Relaxed structures: F-43m CdS(100) on P212121 As2O5(100)

4 cells of CdS(100) on 1 of As2O5(100), with [01-1] along [010]; the film is strained by +4.4% and +2.2% in the plane and −5.6% along its normal. The learned potential PET-MAD placed the film on the substrate, for up to three pairs of terminations. DFT then relaxed up to 6 Å on each side of the interface, with the rest of the substrate held and the rest of the film rigid, and the same atoms of each slab alone.

The strained slab of F-43m CdS(100) alone (32 Cd and 32 S atoms), relaxed in r2SCAN+rVV10:
64
Lattice="8.477 0 0 0 8.6553 0 0 0 35.84" pbc="T T F"
S 2.271 2.905 6.586
S 6.51 7.233 6.585
Cd 0.64 2.918 8.324
Cd 3.903 2.923 8.324
Cd 4.878 7.245 8.323
Cd 8.14 7.252 8.325
S 0.15 0.756 9.61
S 4.39 0.756 9.605
S 0.151 5.084 9.606
S 4.389 5.083 9.609
Cd 2.272 0.724 11.026
Cd 6.508 0.771 11.03
Cd 2.269 5.098 11.029
Cd 6.511 5.051 11.026
S 2.269 2.912 12.371
S 6.508 2.912 12.371
S 2.269 7.24 12.371
S 6.508 7.24 12.371
Cd 0.15 2.912 13.785
Cd 4.389 2.912 13.785
Cd 0.15 7.239 13.785
Cd 4.389 7.239 13.785
S 0.15 0.748 15.137
S 4.389 0.748 15.137
S 0.15 5.076 15.137
S 4.389 5.076 15.137
Cd 2.269 0.748 16.551
Cd 6.508 0.748 16.551
Cd 2.269 5.075 16.551
Cd 6.508 5.075 16.551
S 2.269 2.912 17.903
S 6.508 2.912 17.903
S 2.269 7.24 17.903
S 6.508 7.24 17.903
Cd 0.15 2.912 19.317
Cd 4.389 2.912 19.317
Cd 0.15 7.239 19.317
Cd 4.389 7.239 19.317
S 0.15 0.748 20.669
S 4.389 0.748 20.669
S 0.15 5.076 20.669
S 4.389 5.076 20.669
Cd 2.269 0.748 22.083
Cd 6.508 0.748 22.083
Cd 2.269 5.075 22.083
Cd 6.508 5.075 22.083
S 2.269 2.912 23.435
S 6.508 2.912 23.435
S 2.269 7.24 23.435
S 6.508 7.24 23.435
Cd 0.175 2.909 24.834
Cd 4.364 2.912 24.836
Cd 0.125 7.239 24.836
Cd 4.413 7.236 24.834
S 0.155 0.748 26.206
S 4.387 0.745 26.201
S 0.149 5.073 26.201
S 4.393 5.076 26.206
Cd 2.278 0.225 27.538
Cd 6.512 1.264 27.529
Cd 6.516 4.552 27.538
Cd 2.273 5.592 27.529
S 6.487 2.902 29.255
S 2.249 7.23 29.255

The interface (32 As, 32 Cd, 80 O and 32 S atoms), relaxed in r2SCAN+rVV10:
176
Lattice="8.477 0 0 0 8.6553 0 0 0 56" pbc="T T F"
O 7.46 2.212 7.598
O 1.593 1.236 8.493
O 4.351 1.168 8.545
O 1.888 8.498 8.693
As 8.322 1.661 8.832
As 5.561 5.019 8.865
O 4.284 3.909 9.461
O 8.014 0.108 9.558
As 4.475 2.191 9.77
O 4.971 6.494 9.819
O 6.882 4.634 9.94
O 0.086 2.736 10.165
As 1.028 7.979 10.192
O 6.08 2.087 10.431
O 2.28 6.628 10.446
O 8.324 6.819 10.777
O 3.3 2.152 11.052
As 3.882 6.777 11.068
As 7.144 3.337 11.156
O 1.429 0.397 11.436
O 4.11 8.427 11.415
O 8.43 4.377 12.031
O 5.777 3.91 12.201
As 2.971 0.901 12.305
As 8.202 6.02 12.284
O 7.524 2.022 12.382
O 4.021 5.786 12.425
O 6.591 6.431 12.64
O 1.916 2.174 13.11
O 4.447 1.439 13.223
O 0.958 6.446 13.327
As 5.522 5.154 13.44
As 0.282 1.867 13.502
O 2.687 8.304 13.579
O 0.039 0.206 13.781
O 4.277 4.122 14.265
O 6.922 4.696 14.474
As 4.519 2.456 14.564
O 5.162 6.545 14.65
As 1.291 7.803 14.592
O 0.182 2.88 14.834
O 6.151 2.177 14.984
O 2.326 6.505 15.38
O 8.294 7.207 15.53
O 3.315 2.217 15.714
As 7.186 3.476 15.772
As 3.958 6.784 15.8
O 1.555 0.368 15.89
O 4.2 8.449 16.099
O 8.438 4.534 16.583
O 5.794 3.959 16.791
As 2.948 0.852 16.91
As 8.197 6.199 16.881
O 7.553 2.111 16.967
O 4.056 5.776 17.151
O 6.565 6.478 17.301
O 1.912 2.151 17.698
O 4.421 1.448 17.848
O 0.924 6.438 18.032
As 0.28 1.872 18.118
As 5.529 5.18 18.089
O 2.683 8.287 18.208
O 0.039 0.206 18.417
O 4.277 4.122 18.9
O 6.922 4.696 19.109
As 4.519 2.456 19.199
As 1.291 7.803 19.227
O 5.162 6.545 19.285
O 0.182 2.88 19.469
O 6.151 2.177 19.619
O 2.326 6.505 20.016
O 8.294 7.207 20.166
O 3.315 2.217 20.349
As 7.186 3.476 20.407
As 3.958 6.784 20.435
O 1.555 0.368 20.525
O 4.2 8.449 20.734
O 8.431 4.537 21.227
As 2.939 0.824 21.546
O 5.831 3.919 21.491
As 8.187 6.202 21.517
O 7.593 2.086 21.581
O 4.042 5.691 21.7
O 6.543 6.456 21.873
O 1.909 2.104 22.346
O 4.369 1.404 22.564
As 0.285 1.788 22.729
As 5.493 5.217 22.707
O 2.636 8.161 22.709
O 0.772 6.385 22.797
O 0.017 0.15 23.054
O 4.288 4.133 23.542
As 4.616 2.482 23.826
O 5.068 6.62 23.773
O 6.857 4.848 23.883
As 1.325 7.795 23.882
O 6.268 2.284 24.069
O 0.254 2.787 24.11
O 2.352 6.548 24.663
O 1.755 0.536 24.919
As 7.366 3.557 24.922
As 4.007 6.701 25.093
O 0.02 7.395 25.113
O 3.707 2.3 25.242
O 4.271 8.372 25.461
O 0.217 4.66 25.597
As 3.021 0.861 26.108
O 4.227 5.698 26.348
As 8.351 6.188 26.299
O 6.899 3.006 26.413
O 6.906 6.349 27.002
O 1.149 6.184 27.544
Cd 0.001 2.853 27.909
Cd 5.055 6.696 28.222
S 4.882 0.419 28.71
S 0.612 0.643 28.671
S 0.849 5.071 28.805
S 5.041 4.373 29.001
Cd 2.761 0.622 30.071
Cd 6.98 0.595 30.1
Cd 3.079 4.9 30.396
Cd 6.968 4.983 30.407
S 2.818 2.692 31.613
S 7.125 2.722 31.593
S 2.834 7.118 31.577
S 7.092 7.157 31.615
Cd 0.73 2.752 33.006
Cd 4.968 2.752 33.006
Cd 0.73 7.08 33.006
Cd 4.968 7.08 33.006
S 0.73 0.589 34.358
S 4.968 0.589 34.358
S 0.73 4.917 34.358
S 4.968 4.917 34.358
Cd 2.849 0.589 35.772
Cd 7.087 0.589 35.772
Cd 2.849 4.916 35.772
Cd 7.087 4.916 35.772
S 2.849 2.753 37.124
S 7.088 2.753 37.124
S 2.849 7.08 37.124
S 7.088 7.08 37.124
Cd 0.73 2.752 38.538
Cd 4.968 2.752 38.538
Cd 0.73 7.08 38.538
Cd 4.968 7.08 38.538
S 0.73 0.589 39.89
S 4.968 0.589 39.89
S 0.73 4.917 39.89
S 4.968 4.917 39.89
Cd 2.849 0.589 41.304
Cd 7.087 0.589 41.304
Cd 2.849 4.916 41.304
Cd 7.087 4.916 41.304
S 2.849 2.753 42.656
S 7.088 2.753 42.656
S 2.849 7.08 42.656
S 7.088 7.08 42.656
Cd 0.73 2.752 44.07
Cd 4.968 2.752 44.07
Cd 0.73 7.08 44.07
Cd 4.968 7.08 44.07
S 0.73 0.576 45.412
S 4.967 0.602 45.412
S 0.729 4.93 45.412
S 4.968 4.903 45.412
Cd 7.087 0.586 46.847
Cd 2.849 4.913 46.847
Cd 2.849 0.584 46.85
Cd 7.087 4.912 46.85
S 7.3 2.749 48.236
S 2.642 2.751 48.234
S 3.062 7.077 48.236
S 6.88 7.078 48.234
Cd 4.971 2.744 48.399
Cd 0.732 7.071 48.399

The strained slab of F-43m CdS(100) alone (32 Cd and 32 S atoms), relaxed in r2SCAN+rVV10:
64
Lattice="8.477 0 0 0 8.6553 0 0 0 33.6" pbc="T T F"
Cd 0.742 2.791 6.927
Cd 4.981 7.12 6.927
S 0.745 0.455 7.053
S 4.979 0.798 7.065
S 4.984 4.783 7.054
S 0.741 5.126 7.065
Cd 2.858 0.617 8.495
Cd 7.105 0.618 8.49
Cd 2.867 4.946 8.489
Cd 7.097 4.944 8.496
S 2.851 2.784 9.879
S 7.113 2.781 9.88
S 2.875 7.109 9.881
S 7.09 7.111 9.88
Cd 0.744 2.775 11.28
Cd 4.983 2.775 11.28
Cd 0.744 7.103 11.28
Cd 4.983 7.103 11.28
S 0.744 0.611 12.632
S 4.983 0.611 12.632
S 0.744 4.939 12.632
S 4.983 4.939 12.632
Cd 2.863 0.611 14.046
Cd 7.102 0.611 14.046
Cd 2.863 4.939 14.046
Cd 7.102 4.939 14.046
S 2.864 2.775 15.398
S 7.102 2.775 15.398
S 2.864 7.103 15.398
S 7.102 7.103 15.398
Cd 0.744 2.775 16.812
Cd 4.983 2.775 16.812
Cd 0.744 7.103 16.812
Cd 4.983 7.103 16.812
S 0.744 0.611 18.164
S 4.983 0.611 18.164
S 0.744 4.939 18.164
S 4.983 4.939 18.164
Cd 2.863 0.611 19.578
Cd 7.102 0.611 19.578
Cd 2.863 4.939 19.578
Cd 7.102 4.939 19.578
S 2.864 2.775 20.93
S 7.102 2.775 20.93
S 2.864 7.103 20.93
S 7.102 7.103 20.93
Cd 0.744 2.775 22.344
Cd 4.983 2.775 22.344
Cd 0.744 7.103 22.344
Cd 4.983 7.103 22.344
S 0.744 0.598 23.686
S 4.982 0.625 23.686
S 4.982 4.926 23.686
S 0.743 4.952 23.686
Cd 2.863 0.607 25.125
Cd 7.102 0.608 25.122
Cd 2.863 4.936 25.122
Cd 7.102 4.934 25.125
S 2.656 2.773 26.509
S 7.315 2.772 26.511
S 3.076 7.099 26.511
S 6.894 7.101 26.509
Cd 4.985 2.766 26.673
Cd 0.747 7.093 26.673

The interface (32 As, 32 Cd, 80 O and 32 S atoms), relaxed in r2SCAN+rVV10:
176
Lattice="8.477 0 0 0 8.6553 0 0 0 56" pbc="T T F"
O 7.46 2.212 6.979
O 1.593 1.236 7.874
O 4.351 1.168 7.926
O 1.888 8.498 8.074
As 8.322 1.661 8.214
As 5.561 5.019 8.246
O 4.284 3.909 8.842
O 8.014 0.108 8.94
As 4.475 2.191 9.151
O 4.971 6.494 9.2
O 6.882 4.634 9.322
O 0.086 2.736 9.547
As 1.028 7.979 9.573
O 6.08 2.087 9.812
O 2.28 6.628 9.827
O 8.324 6.819 10.158
O 3.3 2.152 10.433
As 3.882 6.777 10.449
As 7.144 3.337 10.537
O 1.429 0.397 10.817
O 4.11 8.427 10.796
O 8.43 4.377 11.412
O 5.777 3.91 11.582
As 2.971 0.901 11.686
As 8.202 6.02 11.665
O 7.524 2.022 11.764
O 4.021 5.786 11.807
O 6.591 6.431 12.021
O 1.916 2.174 12.491
O 4.447 1.439 12.604
O 0.958 6.446 12.708
As 5.522 5.154 12.821
As 0.282 1.867 12.883
O 2.687 8.304 12.961
O 0.039 0.206 13.163
O 4.277 4.122 13.646
As 4.519 2.456 13.945
O 6.922 4.696 13.855
O 5.162 6.545 14.031
As 1.291 7.803 13.974
O 0.182 2.88 14.215
O 6.151 2.177 14.365
O 2.326 6.505 14.762
O 8.294 7.207 14.912
O 3.315 2.217 15.095
As 7.186 3.476 15.153
As 3.958 6.784 15.182
O 1.555 0.368 15.271
O 4.2 8.449 15.48
O 8.438 4.534 15.964
O 5.794 3.959 16.173
As 2.948 0.852 16.291
O 7.553 2.111 16.349
As 8.197 6.199 16.263
O 4.056 5.776 16.532
O 6.565 6.478 16.682
O 1.912 2.151 17.079
O 4.421 1.448 17.229
O 0.924 6.438 17.413
As 0.28 1.872 17.499
As 5.529 5.18 17.471
O 2.683 8.287 17.589
O 0.039 0.206 17.798
O 4.277 4.122 18.281
O 6.922 4.696 18.49
As 4.519 2.456 18.58
As 1.291 7.803 18.609
O 5.162 6.545 18.666
O 0.182 2.88 18.85
O 6.151 2.177 19
O 2.326 6.505 19.397
O 8.294 7.207 19.547
O 3.315 2.217 19.731
As 7.186 3.476 19.788
As 3.958 6.784 19.817
O 1.555 0.368 19.907
O 4.2 8.449 20.116
O 8.429 4.548 20.575
O 5.778 3.958 20.782
As 2.939 0.844 20.919
As 8.194 6.204 20.894
O 7.581 2.149 21.025
O 4.045 5.764 21.16
O 6.558 6.46 21.296
O 1.905 2.131 21.761
O 4.419 1.405 21.87
O 0.917 6.412 22.04
As 5.507 5.165 22.086
O 2.689 8.23 22.139
As 0.277 1.835 22.176
O 0.062 0.171 22.365
O 4.359 4.035 22.955
O 6.978 4.711 23.047
As 4.661 2.366 23.212
As 1.338 7.799 23.212
O 5.191 6.404 23.358
O 6.305 2.154 23.52
O 0.201 2.704 23.658
O 2.38 6.524 24.01
O 8.4 7.266 24.201
As 7.258 3.584 24.322
O 1.641 0.498 24.38
As 4.011 6.791 24.509
O 3.74 2.207 24.616
O 4.29 8.438 24.625
O 0.131 4.622 25.018
As 0.052 6.224 25.536
As 2.893 0.829 25.583
O 6.391 3.499 25.742
O 4.145 6.025 25.983
O 6.897 6.372 26.139
S 2.052 3.005 26.493
Cd 4.369 3.905 26.691
O 1.168 6.662 26.671
S 6.652 7.883 26.93
Cd 4.509 7.222 28.111
Cd 0.674 2.907 28.43
Cd 0.091 7.354 28.531
S 4.315 0.832 29.164
S 4.398 4.965 29.167
S 0.124 5.073 29.562
S 0.144 0.862 29.715
Cd 2.462 0.739 30.819
Cd 6.255 0.756 30.758
Cd 2.387 5.069 30.773
Cd 6.371 5.051 30.792
S 2.26 2.906 32.135
S 6.499 2.906 32.135
S 2.26 7.233 32.135
S 6.499 7.233 32.135
Cd 0.141 2.905 33.549
Cd 4.38 2.905 33.549
Cd 0.141 7.233 33.549
Cd 4.38 7.233 33.549
S 0.141 0.742 34.901
S 4.38 0.742 34.901
S 0.141 5.069 34.901
S 4.38 5.069 34.901
Cd 2.26 0.742 36.315
Cd 6.499 0.742 36.315
Cd 2.26 5.069 36.315
Cd 6.499 5.069 36.315
S 2.26 2.906 37.667
S 6.499 2.906 37.667
S 2.26 7.233 37.667
S 6.499 7.233 37.667
Cd 0.141 2.905 39.081
Cd 4.38 2.905 39.081
Cd 0.141 7.233 39.081
Cd 4.38 7.233 39.081
S 0.141 0.742 40.433
S 4.38 0.742 40.433
S 0.141 5.069 40.433
S 4.38 5.069 40.433
Cd 2.26 0.742 41.847
Cd 6.499 0.742 41.847
Cd 2.26 5.069 41.847
Cd 6.499 5.069 41.847
S 2.26 2.906 43.199
S 6.499 2.906 43.199
S 2.26 7.233 43.199
S 6.499 7.233 43.199
Cd 0.166 2.902 44.598
Cd 4.355 2.905 44.599
Cd 0.116 7.233 44.599
Cd 4.404 7.23 44.598
S 0.146 0.742 45.97
S 4.378 0.739 45.965
S 0.14 5.066 45.965
S 4.384 5.069 45.97
Cd 2.269 0.218 47.302
Cd 6.503 1.258 47.292
Cd 6.507 4.546 47.302
Cd 2.264 5.585 47.292
S 6.478 2.896 49.018
S 2.24 7.224 49.018
